Relaxed structures from a DFT study of the reaction C (adatom) + Sb (top layer) → C (top layer) + Sb (adatom) (incorporation of an adatom) on clean Si(001)-2×1, with its top layer of Sb

They can include metastable forms and reference structures, such as a clean host or a free molecule. Learned potentials proposed many of the starting structures, and made any amorphous part.

A slab (CH32Sb16Si96), relaxed in r2SCAN+rVV10 with the first 64 atoms held:
145
Lattice="15.3748 0 0 0 15.3748 0 0 0 25" pbc="T T F"
H 1.922 0.789 6
H 5.766 0.789 6
H 9.609 0.789 6
H 13.453 0.789 6
H 1.922 3.055 6
H 5.766 3.055 6
H 9.609 3.055 6
H 13.453 3.055 6
H 1.922 4.633 6
H 5.766 4.633 6
H 9.609 4.633 6
H 13.453 4.633 6
H 1.922 6.899 6
H 5.766 6.899 6
H 9.609 6.899 6
H 13.453 6.899 6
H 1.922 8.476 6
H 5.766 8.476 6
H 9.609 8.476 6
H 13.453 8.476 6
H 1.922 10.742 6
H 5.766 10.742 6
H 9.609 10.742 6
H 13.453 10.742 6
H 1.922 12.32 6
H 5.766 12.32 6
H 9.609 12.32 6
H 13.453 12.32 6
H 1.922 14.586 6
H 5.766 14.586 6
H 9.609 14.586 6
H 13.453 14.586 6
Si 1.922 1.922 6.968
Si 5.766 1.922 6.968
Si 9.609 1.922 6.968
Si 13.453 1.922 6.968
Si 1.922 5.766 6.968
Si 5.766 5.766 6.968
Si 9.609 5.766 6.968
Si 13.453 5.766 6.968
Si 1.922 9.609 6.968
Si 5.766 9.609 6.968
Si 9.609 9.609 6.968
Si 13.453 9.609 6.968
Si 1.922 13.453 6.968
Si 5.766 13.453 6.968
Si 9.609 13.453 6.968
Si 13.453 13.453 6.968
Si 0 1.922 8.327
Si 3.844 1.922 8.327
Si 7.687 1.922 8.327
Si 11.531 1.922 8.327
Si 0 5.766 8.327
Si 3.844 5.766 8.327
Si 7.687 5.766 8.327
Si 11.531 5.766 8.327
Si 0 9.609 8.327
Si 3.844 9.609 8.327
Si 7.687 9.609 8.327
Si 11.531 9.609 8.327
Si 0 13.453 8.327
Si 3.844 13.453 8.327
Si 7.687 13.453 8.327
Si 11.531 13.453 8.327
Si 3.877 0 9.693
Si 7.658 0 9.69
Si 11.554 0 9.695
Si 15.349 0 9.687
Si 7.654 3.835 9.665
Si 11.556 3.838 9.672
Si 3.864 3.854 9.703
Si 15.356 3.851 9.7
Si 3.862 7.687 9.672
Si 7.662 7.688 9.674
Si 11.578 7.688 9.664
Si 15.352 7.687 9.683
Si 3.865 11.523 9.702
Si 7.653 11.538 9.667
Si 11.558 11.535 9.675
Si 15.357 11.525 9.698
Si 9.596 3.812 10.944
Si 9.63 7.689 10.934
Si 9.597 11.563 10.943
Si 1.924 0.004 10.979
Si 9.601 0 10.99
Si 1.922 3.884 11.028
Si 1.924 7.686 10.976
Si 1.923 11.497 11.022
Si 5.775 0.001 11.135
Si 13.455 -0.001 11.121
Si 5.785 3.842 11.108
Si 13.436 3.832 11.101
Si 5.754 7.687 11.081
Si 13.459 7.687 11.103
Si 5.784 11.53 11.112
Si 13.441 11.536 11.104
Si 9.63 5.746 12.215
Si 9.632 9.63 12.219
Si 1.923 1.931 12.307
Si 9.602 1.926 12.309
Si 9.604 13.448 12.308
Si 1.924 13.45 12.303
Si 1.929 5.828 12.378
Si 1.929 9.556 12.362
Si 5.769 1.936 12.527
Si 13.458 1.923 12.518
Si 5.804 5.778 12.477
Si 13.429 5.754 12.481
Si 5.796 9.595 12.483
Si 13.442 9.615 12.49
Si 5.771 13.44 12.527
Si 13.459 13.448 12.517
Si 11.428 1.928 13.747
Si 11.4 5.764 13.711
Si 7.832 6.035 13.716
Si 7.837 9.339 13.71
Si 11.404 9.606 13.717
Si 11.428 13.445 13.747
Si 0.109 1.943 13.762
Si 3.738 1.947 13.762
Si 7.796 1.992 13.774
Si 0.037 5.771 13.76
Si 3.817 5.793 13.766
Si 0.057 9.6 13.762
Si 3.803 9.596 13.76
Si 0.113 13.443 13.759
Si 3.737 13.444 13.758
Si 7.797 13.382 13.774
C 8.403 7.685 14.294
Sb 10.416 7.683 15.2
Sb 0.449 0.004 15.433
Sb 3.399 0.007 15.432
Sb 8.142 -0.001 15.441
Sb 11.089 -0.001 15.428
Sb 11.114 3.87 15.421
Sb 8.178 4.026 15.398
Sb 4.249 7.705 15.434
Sb 14.98 7.691 15.413
Sb 8.177 11.347 15.399
Sb 0.46 11.513 15.447
Sb 3.4 11.514 15.441
Sb 11.113 11.503 15.422
Sb 0.465 3.872 15.46
Sb 3.392 3.88 15.453
Sb 1.916 7.331 16.967

A slab (CH32Sb16Si96, net moment 2 μB), relaxed in r2SCAN+rVV10 with the first 64 atoms held:
145
Lattice="15.3748 0 0 0 15.3748 0 0 0 25" pbc="T T F"
H 1.922 0.789 6
H 5.766 0.789 6
H 9.609 0.789 6
H 13.453 0.789 6
H 1.922 3.055 6
H 5.766 3.055 6
H 9.609 3.055 6
H 13.453 3.055 6
H 1.922 4.633 6
H 5.766 4.633 6
H 9.609 4.633 6
H 13.453 4.633 6
H 1.922 6.899 6
H 5.766 6.899 6
H 9.609 6.899 6
H 13.453 6.899 6
H 1.922 8.476 6
H 5.766 8.476 6
H 9.609 8.476 6
H 13.453 8.476 6
H 1.922 10.742 6
H 5.766 10.742 6
H 9.609 10.742 6
H 13.453 10.742 6
H 1.922 12.32 6
H 5.766 12.32 6
H 9.609 12.32 6
H 13.453 12.32 6
H 1.922 14.586 6
H 5.766 14.586 6
H 9.609 14.586 6
H 13.453 14.586 6
Si 1.922 1.922 6.968
Si 5.766 1.922 6.968
Si 9.609 1.922 6.968
Si 13.453 1.922 6.968
Si 1.922 5.766 6.968
Si 5.766 5.766 6.968
Si 9.609 5.766 6.968
Si 13.453 5.766 6.968
Si 1.922 9.609 6.968
Si 5.766 9.609 6.968
Si 9.609 9.609 6.968
Si 13.453 9.609 6.968
Si 1.922 13.453 6.968
Si 5.766 13.453 6.968
Si 9.609 13.453 6.968
Si 13.453 13.453 6.968
Si 0 1.922 8.327
Si 3.844 1.922 8.327
Si 7.687 1.922 8.327
Si 11.531 1.922 8.327
Si 0 5.766 8.327
Si 3.844 5.766 8.327
Si 7.687 5.766 8.327
Si 11.531 5.766 8.327
Si 0 9.609 8.327
Si 3.844 9.609 8.327
Si 7.687 9.609 8.327
Si 11.531 9.609 8.327
Si 0 13.453 8.327
Si 3.844 13.453 8.327
Si 7.687 13.453 8.327
Si 11.531 13.453 8.327
Si 3.878 0 9.693
Si 7.659 0 9.691
Si 11.551 0 9.697
Si 15.346 0 9.687
Si 7.655 3.836 9.667
Si 11.555 3.838 9.672
Si 3.866 3.853 9.702
Si 15.356 3.85 9.698
Si 3.866 7.687 9.673
Si 7.663 7.687 9.675
Si 11.572 7.687 9.663
Si 15.349 7.687 9.681
Si 3.866 11.522 9.702
Si 7.655 11.539 9.667
Si 11.555 11.537 9.672
Si 15.356 11.524 9.698
Si 9.6 3.814 10.943
Si 9.631 7.687 10.934
Si 9.6 11.56 10.943
Si 1.923 0 10.977
Si 9.598 0 10.996
Si 1.922 3.881 11.022
Si 1.923 7.687 10.97
Si 1.922 11.494 11.023
Si 5.774 0 11.136
Si 13.452 0 11.122
Si 5.785 3.845 11.111
Si 13.438 3.836 11.102
Si 5.756 7.687 11.085
Si 13.454 7.688 11.1
Si 5.786 11.53 11.11
Si 13.438 11.54 11.101
Si 9.616 5.744 12.22
Si 9.616 9.63 12.22
Si 1.923 1.928 12.303
Si 9.6 1.929 12.311
Si 1.923 13.447 12.303
Si 9.6 13.445 12.311
Si 1.923 5.825 12.364
Si 1.924 9.549 12.365
Si 5.774 1.937 12.527
Si 13.451 1.926 12.519
Si 5.807 5.777 12.486
Si 13.426 5.758 12.483
Si 5.807 9.598 12.485
Si 13.425 9.618 12.482
Si 5.774 13.438 12.527
Si 13.45 13.449 12.518
Si 11.39 5.771 13.711
Si 7.846 6.018 13.719
Si 7.846 9.357 13.718
Si 11.39 9.604 13.711
Si 0.108 1.931 13.755
Si 3.738 1.932 13.755
Si 11.422 1.933 13.754
Si 7.795 1.998 13.781
Si 0.042 5.772 13.753
Si 3.807 5.777 13.75
Si 0.041 9.603 13.753
Si 3.809 9.596 13.75
Si 0.108 13.444 13.755
Si 3.738 13.442 13.755
Si 7.795 13.376 13.781
Si 11.422 13.441 13.754
C 8.387 7.687 14.335
Sb 10.43 7.687 15.215
Sb 0.448 0 15.434
Sb 3.4 0 15.433
Sb 8.137 0 15.439
Sb 11.084 0 15.43
Sb 0.454 3.862 15.44
Sb 3.396 3.864 15.436
Sb 11.105 3.879 15.425
Sb 8.163 4.025 15.42
Sb 4.25 7.686 15.411
Sb 14.94 7.688 15.398
Sb 8.163 11.349 15.42
Sb 0.454 11.513 15.44
Sb 3.396 11.509 15.437
Sb 11.105 11.496 15.424
Sb 1.902 7.718 17

A slab (CH32Sb16Si96), relaxed in r2SCAN+rVV10 with the first 64 atoms held:
145
Lattice="15.3748 0 0 0 15.3748 0 0 0 25" pbc="T T F"
H 1.922 0.789 6
H 5.766 0.789 6
H 9.609 0.789 6
H 13.453 0.789 6
H 1.922 3.055 6
H 5.766 3.055 6
H 9.609 3.055 6
H 13.453 3.055 6
H 1.922 4.633 6
H 5.766 4.633 6
H 9.609 4.633 6
H 13.453 4.633 6
H 1.922 6.899 6
H 5.766 6.899 6
H 9.609 6.899 6
H 13.453 6.899 6
H 1.922 8.476 6
H 5.766 8.476 6
H 9.609 8.476 6
H 13.453 8.476 6
H 1.922 10.742 6
H 5.766 10.742 6
H 9.609 10.742 6
H 13.453 10.742 6
H 1.922 12.32 6
H 5.766 12.32 6
H 9.609 12.32 6
H 13.453 12.32 6
H 1.922 14.586 6
H 5.766 14.586 6
H 9.609 14.586 6
H 13.453 14.586 6
Si 1.922 1.922 6.968
Si 5.766 1.922 6.968
Si 9.609 1.922 6.968
Si 13.453 1.922 6.968
Si 1.922 5.766 6.968
Si 5.766 5.766 6.968
Si 9.609 5.766 6.968
Si 13.453 5.766 6.968
Si 1.922 9.609 6.968
Si 5.766 9.609 6.968
Si 9.609 9.609 6.968
Si 13.453 9.609 6.968
Si 1.922 13.453 6.968
Si 5.766 13.453 6.968
Si 9.609 13.453 6.968
Si 13.453 13.453 6.968
Si 0 1.922 8.327
Si 3.844 1.922 8.327
Si 7.687 1.922 8.327
Si 11.531 1.922 8.327
Si 0 5.766 8.327
Si 3.844 5.766 8.327
Si 7.687 5.766 8.327
Si 11.531 5.766 8.327
Si 0 9.609 8.327
Si 3.844 9.609 8.327
Si 7.687 9.609 8.327
Si 11.531 9.609 8.327
Si 0 13.453 8.327
Si 3.844 13.453 8.327
Si 7.687 13.453 8.327
Si 11.531 13.453 8.327
Si 3.864 0.004 9.699
Si 7.679 0.003 9.696
Si 3.877 3.849 9.694
Si 7.654 3.843 9.68
Si 11.564 3.844 9.681
Si 15.344 3.845 9.686
Si 3.843 7.684 9.678
Si 7.672 7.682 9.69
Si 11.549 7.69 9.66
Si 15.362 7.691 9.67
Si 3.882 11.527 9.694
Si 7.651 11.534 9.679
Si 11.569 11.532 9.682
Si 15.345 11.529 9.69
Si 11.535 15.37 9.683
Si 15.367 15.371 9.676
Si 9.606 11.559 10.944
Si 1.916 0.03 11.014
Si 9.614 0.025 11.032
Si 1.92 3.844 10.976
Si 9.604 3.816 10.959
Si 1.907 7.662 11.004
Si 9.631 7.656 10.989
Si 13.452 7.73 11.041
Si 1.925 11.528 10.973
Si 13.453 15.327 11.049
Si 5.778 3.866 11.128
Si 13.45 3.851 11.117
Si 5.742 7.699 11.071
Si 5.779 11.511 11.139
Si 13.452 11.521 11.131
Si 5.779 15.356 11.108
Si 9.626 9.631 12.228
Si 1.884 5.726 12.345
Si 9.657 5.697 12.303
Si 1.925 9.603 12.299
Si 9.609 13.448 12.314
Si 1.924 13.454 12.296
Si 13.457 1.849 12.414
Si 1.91 1.969 12.361
Si 9.63 1.968 12.371
Si 13.431 5.855 12.426
Si 5.781 1.91 12.476
Si 5.766 5.828 12.499
Si 5.792 9.567 12.528
Si 13.446 9.586 12.516
Si 5.778 13.439 12.528
Si 13.455 13.452 12.511
Si 0.013 1.926 13.745
Si 3.794 1.901 13.743
Si 3.751 5.776 13.746
Si 15.373 5.767 13.741
Si 7.799 6.109 13.715
Si 7.852 9.361 13.74
Si 0.107 9.596 13.745
Si 3.745 9.589 13.748
Si 11.399 9.59 13.723
Si 3.739 13.445 13.747
Si 0.111 13.46 13.748
Si 11.533 1.933 13.75
Si 7.758 1.977 13.766
Si 11.491 5.769 13.75
Si 7.802 13.387 13.781
Si 11.431 13.448 13.756
C 8.408 7.703 14.307
Sb 10.41 7.668 15.215
Sb 0.453 0.015 15.429
Sb 8.146 0.007 15.446
Sb 11.094 0.014 15.43
Sb 3.423 3.821 15.394
Sb 14.94 3.848 15.416
Sb 11.966 3.856 15.429
Sb 8.112 3.996 15.39
Sb 0.441 7.67 15.429
Sb 3.383 7.675 15.445
Sb 8.178 11.373 15.425
Sb 0.443 11.527 15.425
Sb 3.394 11.519 15.427
Sb 11.118 11.498 15.427
Sb 3.404 15.368 15.433
Sb 5.784 4.568 16.726

A slab (CH32Sb16Si96), relaxed in r2SCAN+rVV10 with the first 64 atoms held:
145
Lattice="15.3748 0 0 0 15.3748 0 0 0 25" pbc="T T F"
H 1.922 0.789 6
H 5.766 0.789 6
H 9.609 0.789 6
H 13.453 0.789 6
H 1.922 3.055 6
H 5.766 3.055 6
H 9.609 3.055 6
H 13.453 3.055 6
H 1.922 4.633 6
H 5.766 4.633 6
H 9.609 4.633 6
H 13.453 4.633 6
H 1.922 6.899 6
H 5.766 6.899 6
H 9.609 6.899 6
H 13.453 6.899 6
H 1.922 8.476 6
H 5.766 8.476 6
H 9.609 8.476 6
H 13.453 8.476 6
H 1.922 10.742 6
H 5.766 10.742 6
H 9.609 10.742 6
H 13.453 10.742 6
H 1.922 12.32 6
H 5.766 12.32 6
H 9.609 12.32 6
H 13.453 12.32 6
H 1.922 14.586 6
H 5.766 14.586 6
H 9.609 14.586 6
H 13.453 14.586 6
Si 1.922 1.922 6.968
Si 5.766 1.922 6.968
Si 9.609 1.922 6.968
Si 13.453 1.922 6.968
Si 1.922 5.766 6.968
Si 5.766 5.766 6.968
Si 9.609 5.766 6.968
Si 13.453 5.766 6.968
Si 1.922 9.609 6.968
Si 5.766 9.609 6.968
Si 9.609 9.609 6.968
Si 13.453 9.609 6.968
Si 1.922 13.453 6.968
Si 5.766 13.453 6.968
Si 9.609 13.453 6.968
Si 13.453 13.453 6.968
Si 0 1.922 8.327
Si 3.844 1.922 8.327
Si 7.687 1.922 8.327
Si 11.531 1.922 8.327
Si 0 5.766 8.327
Si 3.844 5.766 8.327
Si 7.687 5.766 8.327
Si 11.531 5.766 8.327
Si 0 9.609 8.327
Si 3.844 9.609 8.327
Si 7.687 9.609 8.327
Si 11.531 9.609 8.327
Si 0 13.453 8.327
Si 3.844 13.453 8.327
Si 7.687 13.453 8.327
Si 11.531 13.453 8.327
Si 3.865 0.005 9.701
Si 7.677 0.003 9.698
Si 3.875 3.848 9.693
Si 7.654 3.841 9.677
Si 11.564 3.843 9.68
Si 15.343 3.846 9.687
Si 3.845 7.684 9.679
Si 7.674 7.684 9.686
Si 11.554 7.691 9.657
Si 15.366 7.691 9.672
Si 3.88 11.527 9.694
Si 7.65 11.534 9.679
Si 11.565 11.532 9.685
Si 15.342 11.528 9.692
Si 11.532 15.37 9.684
Si 15.366 15.371 9.677
Si 9.602 11.557 10.95
Si 1.916 0.033 11.014
Si 9.61 0.027 11.036
Si 1.92 3.846 10.977
Si 9.605 3.816 10.951
Si 1.91 7.661 11.008
Si 9.638 7.659 10.975
Si 13.455 7.73 11.042
Si 1.923 11.53 10.973
Si 13.451 15.328 11.05
Si 5.777 3.862 11.123
Si 13.447 3.853 11.118
Si 5.747 7.702 11.068
Si 5.777 11.514 11.139
Si 13.447 11.52 11.136
Si 5.779 15.362 11.114
Si 9.622 9.623 12.23
Si 9.633 5.703 12.285
Si 1.922 9.605 12.298
Si 9.604 13.448 12.318
Si 1.922 13.457 12.296
Si 13.456 1.85 12.415
Si 1.908 1.971 12.362
Si 9.627 1.973 12.373
Si 1.894 5.725 12.352
Si 13.432 5.857 12.431
Si 5.784 1.917 12.487
Si 5.777 5.827 12.485
Si 5.787 9.568 12.525
Si 13.443 9.581 12.522
Si 5.775 13.441 12.529
Si 13.453 13.452 12.513
Si 0.011 1.93 13.746
Si 3.79 1.915 13.747
Si 0 5.766 13.743
Si 3.771 5.786 13.74
Si 11.473 5.766 13.736
Si 7.798 6.035 13.718
Si 7.848 9.355 13.731
Si 0.106 9.596 13.749
Si 3.742 9.597 13.747
Si 11.39 9.582 13.732
Si 0.109 13.462 13.749
Si 3.737 13.451 13.749
Si 11.53 1.935 13.751
Si 7.763 1.991 13.782
Si 7.797 13.382 13.786
Si 11.429 13.448 13.758
C 8.385 7.682 14.345
Sb 10.418 7.655 15.232
Sb 0.45 0.019 15.429
Sb 3.401 0.003 15.433
Sb 8.142 0.008 15.446
Sb 11.09 0.015 15.432
Sb 14.935 3.849 15.418
Sb 3.419 3.852 15.391
Sb 11.955 3.862 15.425
Sb 8.132 4.033 15.388
Sb 0.443 7.67 15.432
Sb 3.382 7.681 15.439
Sb 8.173 11.355 15.427
Sb 0.443 11.529 15.426
Sb 3.394 11.525 15.427
Sb 11.112 11.496 15.428
Sb 5.769 4.144 16.94

A slab (CH32Sb16Si96), relaxed in r2SCAN+rVV10 with the first 64 atoms held:
145
Lattice="15.3748 0 0 0 15.3748 0 0 0 25" pbc="T T F"
H 1.922 0.789 6
H 5.766 0.789 6
H 9.609 0.789 6
H 13.453 0.789 6
H 1.922 3.055 6
H 5.766 3.055 6
H 9.609 3.055 6
H 13.453 3.055 6
H 1.922 4.633 6
H 5.766 4.633 6
H 9.609 4.633 6
H 13.453 4.633 6
H 1.922 6.899 6
H 5.766 6.899 6
H 9.609 6.899 6
H 13.453 6.899 6
H 1.922 8.476 6
H 5.766 8.476 6
H 9.609 8.476 6
H 13.453 8.476 6
H 1.922 10.742 6
H 5.766 10.742 6
H 9.609 10.742 6
H 13.453 10.742 6
H 1.922 12.32 6
H 5.766 12.32 6
H 9.609 12.32 6
H 13.453 12.32 6
H 1.922 14.586 6
H 5.766 14.586 6
H 9.609 14.586 6
H 13.453 14.586 6
Si 1.922 1.922 6.968
Si 5.766 1.922 6.968
Si 9.609 1.922 6.968
Si 13.453 1.922 6.968
Si 1.922 5.766 6.968
Si 5.766 5.766 6.968
Si 9.609 5.766 6.968
Si 13.453 5.766 6.968
Si 1.922 9.609 6.968
Si 5.766 9.609 6.968
Si 9.609 9.609 6.968
Si 13.453 9.609 6.968
Si 1.922 13.453 6.968
Si 5.766 13.453 6.968
Si 9.609 13.453 6.968
Si 13.453 13.453 6.968
Si 0 1.922 8.327
Si 3.844 1.922 8.327
Si 7.687 1.922 8.327
Si 11.531 1.922 8.327
Si 0 5.766 8.327
Si 3.844 5.766 8.327
Si 7.687 5.766 8.327
Si 11.531 5.766 8.327
Si 0 9.609 8.327
Si 3.844 9.609 8.327
Si 7.687 9.609 8.327
Si 11.531 9.609 8.327
Si 0 13.453 8.327
Si 3.844 13.453 8.327
Si 7.687 13.453 8.327
Si 11.531 13.453 8.327
Si 3.875 0 9.688
Si 7.659 0 9.692
Si 11.543 0 9.699
Si 15.339 0 9.69
Si 3.883 3.849 9.693
Si 7.643 3.839 9.673
Si 11.562 3.841 9.68
Si 15.349 3.844 9.686
Si 3.869 7.687 9.673
Si 7.666 7.687 9.682
Si 11.574 7.687 9.668
Si 15.354 7.687 9.684
Si 3.883 11.526 9.692
Si 7.643 11.536 9.673
Si 11.562 11.533 9.68
Si 15.35 11.53 9.686
Si 9.596 3.805 10.934
Si 9.636 7.687 10.946
Si 9.596 11.569 10.934
Si 1.92 0 10.968
Si 9.595 0 11.006
Si 1.927 3.844 10.97
Si 1.928 7.687 10.97
Si 1.927 11.53 10.97
Si 5.769 0 11.126
Si 13.44 0 11.128
Si 13.453 3.84 11.119
Si 5.778 3.861 11.139
Si 5.757 7.687 11.094
Si 13.456 7.687 11.107
Si 5.777 11.514 11.139
Si 13.453 11.535 11.119
Si 9.585 5.73 12.219
Si 9.585 9.645 12.22
Si 1.919 1.921 12.29
Si 9.58 1.933 12.321
Si 1.936 5.766 12.291
Si 1.937 9.609 12.291
Si 9.58 13.442 12.321
Si 1.919 13.453 12.291
Si 5.775 1.93 12.522
Si 13.44 1.926 12.532
Si 5.811 5.806 12.529
Si 13.473 5.774 12.511
Si 5.811 9.569 12.529
Si 13.473 9.601 12.511
Si 5.775 13.445 12.522
Si 13.44 13.448 12.532
Si 0.108 1.923 13.747
Si 3.736 1.922 13.738
Si 11.402 5.638 13.675
Si 3.758 5.772 13.737
Si 3.758 9.602 13.738
Si 11.402 9.737 13.675
Si 0.108 13.452 13.747
Si 3.736 13.452 13.738
Si 11.403 1.938 13.768
Si 7.777 2.02 13.793
Si 0.126 5.766 13.75
Si 7.866 6.021 13.758
Si 7.866 9.354 13.758
Si 0.126 9.609 13.75
Si 7.777 13.355 13.793
Si 11.403 13.436 13.768
C 8.311 7.687 14.563
Sb 10.591 7.687 15.027
Sb 0.449 0 15.429
Sb 3.399 0 15.423
Sb 8.116 0 15.427
Sb 11.062 0 15.436
Sb 0.46 3.843 15.431
Sb 3.41 3.847 15.419
Sb 0.46 7.687 15.434
Sb 3.401 7.687 15.425
Sb 0.46 11.532 15.431
Sb 3.411 11.527 15.42
Sb 11.059 3.86 15.483
Sb 8.132 4.056 15.475
Sb 8.13 11.32 15.474
Sb 11.057 11.515 15.484
Sb 8.516 7.685 16.788

A slab (CH32Sb16Si96), relaxed in r2SCAN+rVV10 with the first 64 atoms held:
145
Lattice="15.3748 0 0 0 15.3748 0 0 0 25" pbc="T T F"
H 1.922 0.789 6
H 5.766 0.789 6
H 9.609 0.789 6
H 13.453 0.789 6
H 1.922 3.055 6
H 5.766 3.055 6
H 9.609 3.055 6
H 13.453 3.055 6
H 1.922 4.633 6
H 5.766 4.633 6
H 9.609 4.633 6
H 13.453 4.633 6
H 1.922 6.899 6
H 5.766 6.899 6
H 9.609 6.899 6
H 13.453 6.899 6
H 1.922 8.476 6
H 5.766 8.476 6
H 9.609 8.476 6
H 13.453 8.476 6
H 1.922 10.742 6
H 5.766 10.742 6
H 9.609 10.742 6
H 13.453 10.742 6
H 1.922 12.32 6
H 5.766 12.32 6
H 9.609 12.32 6
H 13.453 12.32 6
H 1.922 14.586 6
H 5.766 14.586 6
H 9.609 14.586 6
H 13.453 14.586 6
Si 1.922 1.922 6.968
Si 5.766 1.922 6.968
Si 9.609 1.922 6.968
Si 13.453 1.922 6.968
Si 1.922 5.766 6.968
Si 5.766 5.766 6.968
Si 9.609 5.766 6.968
Si 13.453 5.766 6.968
Si 1.922 9.609 6.968
Si 5.766 9.609 6.968
Si 9.609 9.609 6.968
Si 13.453 9.609 6.968
Si 1.922 13.453 6.968
Si 5.766 13.453 6.968
Si 9.609 13.453 6.968
Si 13.453 13.453 6.968
Si 0 1.922 8.327
Si 3.844 1.922 8.327
Si 7.687 1.922 8.327
Si 11.531 1.922 8.327
Si 0 5.766 8.327
Si 3.844 5.766 8.327
Si 7.687 5.766 8.327
Si 11.531 5.766 8.327
Si 0 9.609 8.327
Si 3.844 9.609 8.327
Si 7.687 9.609 8.327
Si 11.531 9.609 8.327
Si 0 13.453 8.327
Si 3.844 13.453 8.327
Si 7.687 13.453 8.327
Si 11.531 13.453 8.327
Si 11.541 0.002 9.7
Si 15.368 0.004 9.695
Si 3.881 3.847 9.69
Si 7.651 3.84 9.675
Si 11.558 3.843 9.682
Si 15.347 3.847 9.69
Si 3.841 7.694 9.655
Si 7.675 7.693 9.665
Si 11.559 7.683 9.677
Si 15.361 7.683 9.693
Si 3.878 11.526 9.695
Si 7.647 11.533 9.68
Si 11.564 11.53 9.686
Si 15.341 11.528 9.693
Si 3.864 15.372 9.683
Si 7.683 15.371 9.68
Si 1.939 0.037 11.018
Si 9.598 0.029 11.031
Si 1.928 3.847 10.976
Si 9.597 3.816 10.955
Si 1.932 7.666 11.004
Si 5.746 7.736 11.012
Si 9.616 7.661 10.972
Si 1.921 11.531 10.977
Si 9.597 11.554 10.953
Si 5.778 3.861 11.123
Si 13.446 3.851 11.117
Si 13.453 7.692 11.099
Si 5.775 11.514 11.14
Si 13.446 11.515 11.138
Si 5.781 15.334 11.067
Si 13.457 15.355 11.095
Si 9.622 9.619 12.234
Si 1.945 5.731 12.343
Si 9.58 5.709 12.281
Si 1.919 9.605 12.302
Si 9.603 13.45 12.311
Si 1.928 13.46 12.298
Si 5.788 1.865 12.43
Si 1.953 1.978 12.368
Si 9.598 1.971 12.374
Si 5.776 5.882 12.411
Si 13.463 1.898 12.475
Si 13.427 5.792 12.509
Si 5.779 9.565 12.512
Si 13.435 9.578 12.541
Si 5.773 13.444 12.519
Si 13.456 13.448 12.522
Si 0.076 5.778 13.738
Si 3.837 5.785 13.734
Si 11.396 5.769 13.735
Si 7.729 6.035 13.723
Si 7.827 9.312 13.727
Si 3.74 9.593 13.748
Si 11.379 9.581 13.749
Si 0.071 1.917 13.752
Si 3.855 1.949 13.754
Si 11.486 1.921 13.755
Si 7.712 1.99 13.772
Si 0.104 9.595 13.759
Si 7.794 13.388 13.773
Si 11.424 13.447 13.754
Si 0.115 13.458 13.752
Si 3.741 13.467 13.75
C 8.359 7.662 14.342
Sb 10.366 7.654 15.243
Sb 0.457 0.008 15.439
Sb 3.408 0.028 15.431
Sb 8.128 0.007 15.437
Sb 11.078 0.003 15.438
Sb 11.146 3.844 15.441
Sb 0.445 3.853 15.397
Sb 4.33 3.883 15.413
Sb 7.317 4.017 15.397
Sb 0.441 7.666 15.446
Sb 3.393 7.675 15.436
Sb 8.161 11.349 15.391
Sb 0.46 11.53 15.432
Sb 3.411 11.531 15.424
Sb 11.093 11.504 15.432
Sb 13.494 4.311 16.899
